Relaxed structures from a DFT study of SiH3SiH adsorbed on Si-terminated CoSi2(111)

They can include metastable forms and reference structures, such as a clean host or a free molecule. Learned potentials proposed many of the starting structures, and made any amorphous part.

A slab (Co36H4Si74), relaxed in rev-vdW-DF2 with the first 54 atoms held:
114
Lattice="11.3475 0 0 -5.6737 9.8272 0 0 0 27.5" pbc="T T F"
Si 0 2.184 6
Si 3.783 2.184 6
Si 7.565 2.184 6
Si -1.891 5.46 6
Si 1.891 5.46 6
Si 5.674 5.46 6
Si -3.782 8.735 6
Si 0 8.735 6
Si 3.783 8.735 6
Co 1.891 1.092 6.772
Co 5.674 1.092 6.772
Co 9.456 1.092 6.772
Co 0 4.368 6.772
Co 3.783 4.368 6.772
Co 7.565 4.368 6.772
Co -1.891 7.643 6.772
Co 1.891 7.643 6.772
Co 5.674 7.643 6.772
Si 0 0 7.544
Si 3.783 0 7.544
Si 7.565 0 7.544
Si -1.891 3.276 7.544
Si 1.891 3.276 7.544
Si 5.674 3.276 7.544
Si -3.783 6.552 7.544
Si 0 6.552 7.544
Si 3.783 6.552 7.544
Si 1.891 1.092 9.088
Si 5.674 1.092 9.088
Si 9.456 1.092 9.088
Si 0 4.368 9.088
Si 3.783 4.368 9.088
Si 7.565 4.368 9.088
Si -1.891 7.643 9.088
Si 1.891 7.643 9.088
Si 5.674 7.643 9.088
Co 0 0 9.861
Co 3.783 0 9.861
Co 7.565 0 9.861
Co -1.891 3.276 9.861
Co 1.891 3.276 9.861
Co 5.674 3.276 9.861
Co -3.783 6.552 9.861
Co 0 6.552 9.861
Co 3.783 6.552 9.861
Si 0 2.184 10.633
Si 3.783 2.184 10.633
Si 7.565 2.184 10.633
Si -1.891 5.46 10.633
Si 1.891 5.46 10.633
Si 5.674 5.46 10.633
Si -3.782 8.735 10.633
Si 0 8.735 10.633
Si 3.783 8.735 10.633
Si -1.864 3.264 12.188
Si 1.918 3.261 12.187
Si 5.702 3.264 12.194
Si -3.758 6.539 12.181
Si 0.026 6.536 12.19
Si 3.814 6.537 12.191
Si -5.644 9.809 12.193
Si -1.867 9.807 12.195
Si 1.925 9.809 12.192
Co 0.024 2.173 12.937
Co 3.805 2.17 12.935
Co 7.593 2.167 12.934
Co -1.87 5.45 12.945
Co 1.917 5.448 12.939
Co 5.7 5.449 12.949
Co 0.031 8.721 12.934
Co 3.812 8.718 12.938
Co -3.76 8.716 12.952
Si 1.911 1.077 13.71
Si 5.693 1.08 13.708
Si 9.479 1.077 13.711
Si 0.023 4.357 13.703
Si 3.805 4.357 13.709
Si 7.587 4.354 13.701
Si -1.868 7.633 13.711
Si 1.914 7.632 13.719
Si 5.695 7.633 13.738
Si 0.016 2.182 15.246
Si 3.797 2.178 15.25
Si 7.584 2.172 15.246
Si -1.853 5.442 15.25
Si 1.898 5.448 15.246
Si 0.022 8.723 15.246
Si 3.794 8.723 15.246
Si 5.7 5.469 15.261
Si -3.781 8.701 15.272
Co 1.907 1.076 16.013
Co 5.691 1.081 16.011
Co 9.465 1.074 16.018
Co 0.019 4.357 16.014
Co 3.8 4.371 16.01
Co 7.584 4.363 15.998
Co -1.871 7.636 16.012
Co 1.912 7.638 16.032
Co 5.648 7.653 16.099
Si 0.004 0.04 16.663
Si 3.802 0.001 16.672
Si 7.564 0 16.698
Si -1.88 3.26 16.68
Si 1.91 3.264 16.688
Si 5.681 3.26 16.656
Si 0.015 6.549 16.687
Si 3.756 6.537 16.713
Si -3.693 6.519 16.751
Si 5.971 7.101 18.31
H 5.492 5.796 18.886
H -3.856 9.561 19.612
Si -4.966 8.653 20.024
H 5.153 9.468 20.272
H 6.754 7.932 21.278

A slab (Co36H4Si74), relaxed in rev-vdW-DF2 with the first 54 atoms held:
114
Lattice="11.3475 0 0 -5.6737 9.8272 0 0 0 27.5" pbc="T T F"
Si 0 2.184 6
Si 3.783 2.184 6
Si 7.565 2.184 6
Si -1.891 5.46 6
Si 1.891 5.46 6
Si 5.674 5.46 6
Si -3.782 8.735 6
Si 0 8.735 6
Si 3.783 8.735 6
Co 1.891 1.092 6.772
Co 5.674 1.092 6.772
Co 9.456 1.092 6.772
Co 0 4.368 6.772
Co 3.783 4.368 6.772
Co 7.565 4.368 6.772
Co -1.891 7.643 6.772
Co 1.891 7.643 6.772
Co 5.674 7.643 6.772
Si 0 0 7.544
Si 3.783 0 7.544
Si 7.565 0 7.544
Si -1.891 3.276 7.544
Si 1.891 3.276 7.544
Si 5.674 3.276 7.544
Si -3.783 6.552 7.544
Si 0 6.552 7.544
Si 3.783 6.552 7.544
Si 1.891 1.092 9.088
Si 5.674 1.092 9.088
Si 9.456 1.092 9.088
Si 0 4.368 9.088
Si 3.783 4.368 9.088
Si 7.565 4.368 9.088
Si -1.891 7.643 9.088
Si 1.891 7.643 9.088
Si 5.674 7.643 9.088
Co 0 0 9.861
Co 3.783 0 9.861
Co 7.565 0 9.861
Co -1.891 3.276 9.861
Co 1.891 3.276 9.861
Co 5.674 3.276 9.861
Co -3.783 6.552 9.861
Co 0 6.552 9.861
Co 3.783 6.552 9.861
Si 0 2.184 10.633
Si 3.783 2.184 10.633
Si 7.565 2.184 10.633
Si -1.891 5.46 10.633
Si 1.891 5.46 10.633
Si 5.674 5.46 10.633
Si -3.782 8.735 10.633
Si 0 8.735 10.633
Si 3.783 8.735 10.633
Si -1.867 3.263 12.181
Si 1.917 3.26 12.19
Si 5.705 3.261 12.191
Si -3.753 6.533 12.193
Si 0.024 6.531 12.195
Si 3.816 6.533 12.193
Si -5.647 9.816 12.188
Si -1.865 9.813 12.187
Si 1.919 9.815 12.194
Co 0.021 2.174 12.945
Co 3.808 2.172 12.939
Co 7.591 2.173 12.948
Co 1.922 5.445 12.934
Co 5.702 5.442 12.938
Co -3.759 8.724 12.938
Co 0.022 8.721 12.935
Co 3.81 8.718 12.934
Co -1.869 5.441 12.952
Si 1.914 1.081 13.703
Si 5.696 1.081 13.708
Si 9.477 1.078 13.702
Si 0.023 4.357 13.712
Si 3.805 4.356 13.719
Si 7.586 4.357 13.738
Si -1.872 7.628 13.71
Si 1.91 7.632 13.708
Si 5.696 7.629 13.711
Si 3.788 2.172 15.246
Si 1.913 5.447 15.247
Si 5.686 5.446 15.246
Si -3.766 8.733 15.246
Si 0.014 8.729 15.249
Si 3.802 8.724 15.246
Si 0.038 2.166 15.25
Si 7.59 2.192 15.26
Si -1.89 5.425 15.272
Co 1.91 1.081 16.014
Co 5.69 1.095 16.009
Co 9.475 1.088 15.998
Co 0.019 4.36 16.014
Co 3.803 4.361 16.033
Co -1.875 7.627 16.012
Co 1.908 7.632 16.011
Co 5.682 7.625 16.018
Co 7.54 4.376 16.098
Si 1.906 3.273 16.688
Si 5.646 3.26 16.715
Si -3.778 6.591 16.661
Si 0.019 6.553 16.673
Si 3.781 6.551 16.698
Si -5.663 9.811 16.681
Si -1.873 9.815 16.687
Si 1.898 9.811 16.655
Si -1.804 3.246 16.752
Si 7.844 3.806 18.308
H 7.388 2.487 18.869
H -2.036 6.28 19.637
Si 8.207 5.359 20.032
H 6.964 6.158 20.256
H 8.566 4.644 21.293

A slab (Co36H4Si74), relaxed in rev-vdW-DF2 with the first 54 atoms held:
114
Lattice="11.3475 0 0 -5.6737 9.8272 0 0 0 27.5" pbc="T T F"
Si 0 2.184 6
Si 3.783 2.184 6
Si 7.565 2.184 6
Si -1.891 5.46 6
Si 1.891 5.46 6
Si 5.674 5.46 6
Si -3.782 8.735 6
Si 0 8.735 6
Si 3.783 8.735 6
Co 1.891 1.092 6.772
Co 5.674 1.092 6.772
Co 9.456 1.092 6.772
Co 0 4.368 6.772
Co 3.783 4.368 6.772
Co 7.565 4.368 6.772
Co -1.891 7.643 6.772
Co 1.891 7.643 6.772
Co 5.674 7.643 6.772
Si 0 0 7.544
Si 3.783 0 7.544
Si 7.565 0 7.544
Si -1.891 3.276 7.544
Si 1.891 3.276 7.544
Si 5.674 3.276 7.544
Si -3.783 6.552 7.544
Si 0 6.552 7.544
Si 3.783 6.552 7.544
Si 1.891 1.092 9.088
Si 5.674 1.092 9.088
Si 9.456 1.092 9.088
Si 0 4.368 9.088
Si 3.783 4.368 9.088
Si 7.565 4.368 9.088
Si -1.891 7.643 9.088
Si 1.891 7.643 9.088
Si 5.674 7.643 9.088
Co 0 0 9.861
Co 3.783 0 9.861
Co 7.565 0 9.861
Co -1.891 3.276 9.861
Co 1.891 3.276 9.861
Co 5.674 3.276 9.861
Co -3.783 6.552 9.861
Co 0 6.552 9.861
Co 3.783 6.552 9.861
Si 0 2.184 10.633
Si 3.783 2.184 10.633
Si 7.565 2.184 10.633
Si -1.891 5.46 10.633
Si 1.891 5.46 10.633
Si 5.674 5.46 10.633
Si -3.782 8.735 10.633
Si 0 8.735 10.633
Si 3.783 8.735 10.633
Si -1.864 3.264 12.188
Si 1.918 3.261 12.187
Si 5.702 3.264 12.194
Si -3.758 6.538 12.181
Si 0.026 6.536 12.19
Si 3.814 6.536 12.191
Si -5.644 9.809 12.193
Si -1.867 9.806 12.195
Si 1.925 9.808 12.192
Co 0.024 2.172 12.937
Co 3.805 2.169 12.935
Co 7.593 2.166 12.934
Co -1.87 5.449 12.945
Co 1.917 5.447 12.939
Co 5.7 5.449 12.948
Co 0.031 8.72 12.934
Co 3.812 8.717 12.938
Co -3.76 8.716 12.952
Si 1.911 1.077 13.71
Si 5.693 1.08 13.708
Si 9.479 1.077 13.711
Si 0.023 4.356 13.703
Si 3.805 4.356 13.708
Si 7.587 4.354 13.701
Si -1.868 7.633 13.711
Si 1.915 7.631 13.719
Si 5.695 7.632 13.738
Si 0.017 2.181 15.246
Si 3.797 2.177 15.249
Si 7.585 2.172 15.246
Si -1.852 5.441 15.25
Si 1.898 5.448 15.246
Si 0.023 8.723 15.246
Si 3.795 8.722 15.246
Si 5.7 5.468 15.261
Si -3.78 8.7 15.272
Co 1.908 1.075 16.013
Co 5.691 1.081 16.011
Co 9.465 1.074 16.018
Co 0.02 4.356 16.014
Co 3.8 4.37 16.009
Co 7.585 4.362 15.998
Co -1.871 7.636 16.013
Co 1.913 7.637 16.033
Co 5.648 7.653 16.099
Si 0.005 0.04 16.662
Si 3.803 0.001 16.672
Si 7.564 -0.001 16.699
Si -1.88 3.26 16.681
Si 1.91 3.263 16.688
Si 5.681 3.259 16.656
Si 0.015 6.549 16.688
Si 3.756 6.536 16.713
Si -3.692 6.519 16.751
Si 5.967 7.094 18.309
H 5.495 5.785 18.883
H -3.869 9.556 19.617
Si -4.977 8.643 20.027
H 5.139 9.452 20.274
H 6.746 7.923 21.28

A slab (Co36H4Si74), relaxed in rev-vdW-DF2 with the first 54 atoms held:
114
Lattice="11.3475 0 0 -5.6737 9.8272 0 0 0 27.5" pbc="T T F"
Si 0 2.184 6
Si 3.783 2.184 6
Si 7.565 2.184 6
Si -1.891 5.46 6
Si 1.891 5.46 6
Si 5.674 5.46 6
Si -3.782 8.735 6
Si 0 8.735 6
Si 3.783 8.735 6
Co 1.891 1.092 6.772
Co 5.674 1.092 6.772
Co 9.456 1.092 6.772
Co 0 4.368 6.772
Co 3.783 4.368 6.772
Co 7.565 4.368 6.772
Co -1.891 7.643 6.772
Co 1.891 7.643 6.772
Co 5.674 7.643 6.772
Si 0 0 7.544
Si 3.783 0 7.544
Si 7.565 0 7.544
Si -1.891 3.276 7.544
Si 1.891 3.276 7.544
Si 5.674 3.276 7.544
Si -3.783 6.552 7.544
Si 0 6.552 7.544
Si 3.783 6.552 7.544
Si 1.891 1.092 9.088
Si 5.674 1.092 9.088
Si 9.456 1.092 9.088
Si 0 4.368 9.088
Si 3.783 4.368 9.088
Si 7.565 4.368 9.088
Si -1.891 7.643 9.088
Si 1.891 7.643 9.088
Si 5.674 7.643 9.088
Co 0 0 9.861
Co 3.783 0 9.861
Co 7.565 0 9.861
Co -1.891 3.276 9.861
Co 1.891 3.276 9.861
Co 5.674 3.276 9.861
Co -3.783 6.552 9.861
Co 0 6.552 9.861
Co 3.783 6.552 9.861
Si 0 2.184 10.633
Si 3.783 2.184 10.633
Si 7.565 2.184 10.633
Si -1.891 5.46 10.633
Si 1.891 5.46 10.633
Si 5.674 5.46 10.633
Si -3.782 8.735 10.633
Si 0 8.735 10.633
Si 3.783 8.735 10.633
Si -1.861 3.26 12.191
Si 1.92 3.259 12.193
Si 5.705 3.253 12.188
Si -3.749 6.53 12.194
Si 0.028 6.53 12.182
Si 3.806 6.531 12.196
Si -5.643 9.815 12.192
Si -1.857 9.806 12.188
Si 1.921 9.807 12.189
Co 0.025 2.172 12.937
Co 3.811 2.164 12.936
Co 7.594 2.165 12.941
Co -1.861 5.442 12.95
Co 1.911 5.443 12.95
Co 5.701 5.437 12.934
Co -3.755 8.721 12.933
Co 0.03 8.714 12.946
Co 3.813 8.722 12.933
Si 1.911 1.08 13.709
Si 5.696 1.08 13.706
Si 9.48 1.079 13.721
Si 0.022 4.353 13.737
Si 3.801 4.355 13.707
Si 7.589 4.354 13.711
Si -1.87 7.632 13.702
Si 1.917 7.631 13.711
Si 5.696 7.627 13.706
Si 0.015 2.164 15.245
Si 3.81 2.162 15.245
Si 7.578 2.158 15.249
Si 5.697 5.437 15.249
Si -3.76 8.721 15.247
Si 3.804 8.723 15.245
Si -1.852 5.442 15.261
Si 1.883 5.442 15.271
Si 0.024 8.743 15.251
Co 1.899 1.074 16.015
Co 5.692 1.081 16.017
Co 9.481 1.078 16.035
Co 7.595 4.347 16.013
Co 3.796 4.358 16.008
Co -1.865 7.629 15.998
Co 1.913 7.631 16.012
Co 5.693 7.629 16.008
Co 0.012 4.308 16.095
Si 1.943 3.233 16.657
Si 9.447 3.232 16.715
Si 5.685 3.273 16.692
Si 3.808 6.543 16.669
Si 7.569 6.54 16.662
Si -1.885 9.821 16.682
Si 1.91 9.817 16.688
Si 5.688 9.801 16.694
Si 0.034 6.616 16.753
Si -0.312 4.86 18.307
H -1.682 5.108 18.88
H 2.576 4.916 19.614
Si 1.23 4.416 20.021
H 1.311 2.943 20.258
H 0.795 5.094 21.279

A slab (Co36H4Si74), relaxed in rev-vdW-DF2 with the first 54 atoms held:
114
Lattice="11.3475 0 0 -5.6737 9.8272 0 0 0 27.5" pbc="T T F"
Si 0 2.184 6
Si 3.783 2.184 6
Si 7.565 2.184 6
Si -1.891 5.46 6
Si 1.891 5.46 6
Si 5.674 5.46 6
Si -3.782 8.735 6
Si 0 8.735 6
Si 3.783 8.735 6
Co 1.891 1.092 6.772
Co 5.674 1.092 6.772
Co 9.456 1.092 6.772
Co 0 4.368 6.772
Co 3.783 4.368 6.772
Co 7.565 4.368 6.772
Co -1.891 7.643 6.772
Co 1.891 7.643 6.772
Co 5.674 7.643 6.772
Si 0 0 7.544
Si 3.783 0 7.544
Si 7.565 0 7.544
Si -1.891 3.276 7.544
Si 1.891 3.276 7.544
Si 5.674 3.276 7.544
Si -3.783 6.552 7.544
Si 0 6.552 7.544
Si 3.783 6.552 7.544
Si 1.891 1.092 9.088
Si 5.674 1.092 9.088
Si 9.456 1.092 9.088
Si 0 4.368 9.088
Si 3.783 4.368 9.088
Si 7.565 4.368 9.088
Si -1.891 7.643 9.088
Si 1.891 7.643 9.088
Si 5.674 7.643 9.088
Co 0 0 9.861
Co 3.783 0 9.861
Co 7.565 0 9.861
Co -1.891 3.276 9.861
Co 1.891 3.276 9.861
Co 5.674 3.276 9.861
Co -3.783 6.552 9.861
Co 0 6.552 9.861
Co 3.783 6.552 9.861
Si 0 2.184 10.633
Si 3.783 2.184 10.633
Si 7.565 2.184 10.633
Si -1.891 5.46 10.633
Si 1.891 5.46 10.633
Si 5.674 5.46 10.633
Si -3.782 8.735 10.633
Si 0 8.735 10.633
Si 3.783 8.735 10.633
Si -1.863 3.259 12.193
Si 1.922 3.253 12.188
Si 5.704 3.26 12.191
Si -3.755 6.53 12.182
Si 0.024 6.531 12.196
Si 3.816 6.53 12.194
Si -5.64 9.806 12.188
Si -1.862 9.807 12.189
Si 1.921 9.815 12.192
Co 0.028 2.164 12.936
Co 3.812 2.165 12.941
Co 7.59 2.172 12.937
Co -1.872 5.443 12.95
Co 1.918 5.437 12.934
Co 5.704 5.442 12.95
Co -3.753 8.714 12.946
Co 0.03 8.722 12.933
Co 3.81 8.721 12.933
Si 1.913 1.08 13.706
Si 5.697 1.079 13.721
Si 9.476 1.08 13.709
Si 0.018 4.355 13.707
Si 3.807 4.354 13.711
Si 7.587 4.353 13.737
Si -1.866 7.631 13.711
Si 1.914 7.627 13.706
Si 5.695 7.632 13.702
Si 0.028 2.162 15.245
Si 3.796 2.158 15.249
Si 7.58 2.165 15.245
Si 1.915 5.437 15.249
Si 0.022 8.723 15.245
Si 3.804 8.721 15.247
Si -1.899 5.442 15.271
Si 5.712 5.442 15.261
Si -3.759 8.743 15.251
Co 1.909 1.082 16.017
Co 5.698 1.078 16.035
Co 9.464 1.075 16.015
Co 3.812 4.347 16.014
Co 0.013 4.358 16.008
Co -1.869 7.631 16.012
Co 1.911 7.629 16.008
Co 5.699 7.63 15.998
Co 7.577 4.308 16.096
Si -1.84 3.233 16.658
Si 5.664 3.232 16.714
Si 1.903 3.273 16.692
Si 0.025 6.544 16.669
Si 3.786 6.54 16.662
Si -5.668 9.821 16.682
Si -1.873 9.817 16.688
Si 1.905 9.801 16.694
Si -3.749 6.617 16.753
Si 7.255 4.862 18.307
H 5.886 5.106 18.882
H -1.206 4.945 19.621
Si -2.547 4.43 20.023
H 8.896 2.957 20.259
H 8.354 5.101 21.281
